Relaxed crystal structures

CsBeBr3 (R3m), relaxed in r2SCAN:
{"group": "R3m", "cell": {"a": 7.549, "c": 10.757}, "sites": [["Cs", "3a", 0, 0, 0], ["Be", "3a", 0, 0, 0.3908], ["Br", "9b", 0.1586, 0.8414, 0.3778]]}

CsBeI3 (R3m), relaxed in r2SCAN:
{"group": "R3m", "cell": {"a": 8.18, "c": 11.6}, "sites": [["Cs", "3a", 0, 0, 0], ["Be", "3a", 0, 0, 0.3853], ["I", "9b", 0.1621, 0.8379, 0.3731]]}

RbBeBr3 (R3m), relaxed in r2SCAN:
{"group": "R3m", "cell": {"a": 7.366, "c": 10.784}, "sites": [["Rb", "3a", 0, 0, 0], ["Be", "3a", 0, 0, 0.4069], ["Br", "9b", 0.1621, 0.8379, 0.3942]]}

CsZnBr3 (R3m), relaxed in r2SCAN:
{"group": "R3m", "cell": {"a": 7.794, "c": 10.344}, "sites": [["Cs", "3a", 0, 0, 0], ["Zn", "3a", 0, 0, 0.3999], ["Br", "9b", 0.1703, 0.8297, 0.3659]]}

CsZnCl3 (R3m), relaxed in r2SCAN:
{"group": "R3m", "cell": {"a": 7.39, "c": 9.548}, "sites": [["Cs", "3a", 0, 0, 0], ["Zn", "3a", 0, 0, 0.4093], ["Cl", "9b", 0.1681, 0.8319, 0.3624]]}
